Relaxed structures: Fm-3m CaF2(111) on Pnma SrZnO2(001)

3 cells of CaF2(111) on 2 of SrZnO2(001), with [11-2] along [010]; the film is strained by +0.6% and +0.3% in the plane and −0.4% along its normal. The learned potential PET-MAD placed the film on the substrate, for up to three pairs of terminations. DFT then relaxed up to 6 Å on each side of the interface, with the rest of the substrate held and the rest of the film rigid, and the same atoms of each slab alone.

The interface (18 Ca, 36 F, 32 O, 16 Sr and 16 Zn atoms), relaxed in r2SCAN+rVV10:
118
Lattice="-6.6658 0 0 -3.3329 -5.7911 0 0 0 53.76" pbc="T T F"
O -4.166 -1.383 6.872
O -0.833 -1.383 6.872
Zn -5.832 -1.854 7.57
Zn -2.499 -1.854 7.57
Sr -7.499 -4.907 7.825
Sr -4.166 -4.907 7.825
O -5.834 -3.349 8.871
O -2.501 -3.349 8.871
O -5.834 -0.368 9.195
O -2.501 -0.368 9.195
Sr -7.499 -1.889 10.309
Sr -4.166 -1.889 10.309
Zn -9.165 -4.686 10.432
Zn -5.832 -4.686 10.432
O -7.498 -4.298 11.409
O -4.165 -4.298 11.409
O -5.833 -1.505 12.296
O -2.5 -1.505 12.296
Sr -5.833 -4.008 13.328
Sr -2.5 -4.008 13.328
Zn -4.166 -1.185 13.313
Zn -0.833 -1.185 13.313
O -7.499 -5.501 14.583
O -4.166 -5.501 14.583
O -7.499 -2.606 14.755
O -4.166 -2.606 14.755
Zn -7.499 -4.08 16.025
Zn -4.166 -4.08 16.025
Sr -5.833 -1.112 16.01
Sr -2.5 -1.112 16.01
O -9.165 -4.4 17.042
O -5.833 -4.4 17.042
O -4.166 -1.391 17.955
O -0.833 -1.391 17.955
Sr -7.499 -4.679 18.987
Sr -4.166 -4.679 18.987
Zn -5.833 -1.711 18.972
Zn -2.5 -1.711 18.972
O -5.833 -3.185 20.242
O -2.5 -3.185 20.242
O -5.833 -0.29 20.414
O -2.5 -0.29 20.414
Zn -9.165 -4.606 21.684
Zn -5.833 -4.606 21.684
Sr -7.499 -1.783 21.669
Sr -4.166 -1.783 21.669
O -7.499 -4.286 22.701
O -4.166 -4.286 22.701
O -5.833 -1.498 23.619
O -2.5 -1.487 23.589
Sr -2.504 -3.976 24.648
Zn -4.157 -1.146 24.597
Zn -0.841 -1.144 24.598
Sr -5.836 -3.954 24.66
O -7.487 -5.471 25.869
O -4.173 -5.459 25.871
O -7.549 -2.569 26.064
O -4.117 -2.553 26.07
Sr -5.829 -1.158 27.25
Sr -2.466 -0.974 27.191
Zn -7.584 -4.076 27.377
Zn -4.147 -4.019 27.399
O -9.206 -4.555 28.286
O -5.873 -4.038 28.25
F -4.081 -1.009 28.935
F -0.812 -1.4 29.28
Ca -9.634 -5.328 30.41
Ca -6.139 -3.376 30.412
F -4.005 -3.444 30.498
Ca -2.843 -1.66 30.647
F -5.335 -5.476 31.205
F -8.234 -3.55 31.189
F -5.25 -1.348 31.282
F -9.638 -5.311 32.806
F -6.206 -3.428 32.843
F -2.906 -1.581 32.876
Ca -5.139 -5.348 33.591
Ca -8.45 -3.476 33.609
Ca -5.159 -1.509 33.601
F -7.365 -5.386 34.357
F -4.026 -3.442 34.4
F -7.361 -1.505 34.366
F -5.136 -5.373 35.938
F -8.469 -3.443 35.938
F -5.136 -1.513 35.938
Ca -7.359 -5.374 36.711
Ca -4.027 -3.443 36.711
Ca -7.359 -1.513 36.711
F -9.583 -5.374 37.484
F -6.25 -3.444 37.484
F -2.917 -1.513 37.484
F -7.358 -5.373 39.058
F -4.026 -3.443 39.058
F -7.358 -1.513 39.058
Ca -9.582 -5.374 39.831
Ca -6.249 -3.443 39.831
Ca -2.916 -1.513 39.831
F -5.139 -5.374 40.605
F -8.472 -3.444 40.605
F -5.139 -1.513 40.605
F -9.579 -5.375 42.178
F -6.246 -3.444 42.178
F -2.913 -1.514 42.178
Ca -5.139 -5.374 42.957
Ca -8.472 -3.444 42.957
Ca -5.139 -1.513 42.957
F -7.358 -5.374 43.732
F -4.025 -3.444 43.732
F -7.358 -1.514 43.732
F -5.128 -5.372 45.277
F -8.461 -3.442 45.277
F -5.128 -1.511 45.277
Ca -7.352 -5.374 46.059
Ca -4.019 -3.444 46.059
Ca -7.352 -1.513 46.059
F -9.572 -5.371 46.861
F -6.239 -3.44 46.861
F -2.906 -1.51 46.861

The strained slab of Fm-3m CaF2(111) alone (18 Ca and 36 F atoms), relaxed in r2SCAN+rVV10:
54
Lattice="-6.6658 0 0 -3.3329 -5.7911 0 0 0 30.24" pbc="T T F"
F -7.365 -5.374 6.531
F -4.032 -3.444 6.531
F -7.365 -1.514 6.531
Ca -9.587 -5.374 7.331
Ca -6.255 -3.444 7.331
Ca -2.921 -1.513 7.331
F -5.143 -5.374 8.114
F -8.476 -3.444 8.114
F -5.143 -1.513 8.114
F -9.585 -5.373 9.658
F -6.252 -3.442 9.658
F -2.919 -1.512 9.658
Ca -5.142 -5.372 10.435
Ca -8.475 -3.442 10.435
Ca -5.142 -1.511 10.435
F -7.365 -5.372 11.213
F -4.032 -3.442 11.213
F -7.365 -1.511 11.213
F -5.141 -5.371 12.787
F -8.474 -3.44 12.787
F -5.141 -1.51 12.787
Ca -7.364 -5.371 13.56
Ca -4.031 -3.441 13.56
Ca -7.364 -1.51 13.56
F -9.587 -5.371 14.333
F -6.254 -3.441 14.333
F -2.921 -1.511 14.333
F -7.363 -5.371 15.907
F -4.03 -3.44 15.907
F -7.363 -1.51 15.907
Ca -9.586 -5.371 16.68
Ca -6.253 -3.441 16.68
Ca -2.92 -1.51 16.68
F -5.143 -5.371 17.453
F -8.476 -3.441 17.453
F -5.143 -1.511 17.453
F -9.584 -5.372 19.027
F -6.251 -3.442 19.027
F -2.918 -1.511 19.027
Ca -5.144 -5.371 19.805
Ca -8.476 -3.441 19.805
Ca -5.144 -1.511 19.805
F -7.362 -5.372 20.581
F -4.029 -3.441 20.581
F -7.362 -1.511 20.581
F -5.132 -5.369 22.126
F -8.465 -3.439 22.126
F -5.132 -1.509 22.126
Ca -7.356 -5.371 22.908
Ca -4.023 -3.441 22.908
Ca -7.356 -1.511 22.908
F -9.576 -5.368 23.71
F -6.243 -3.438 23.71
F -2.91 -1.507 23.71
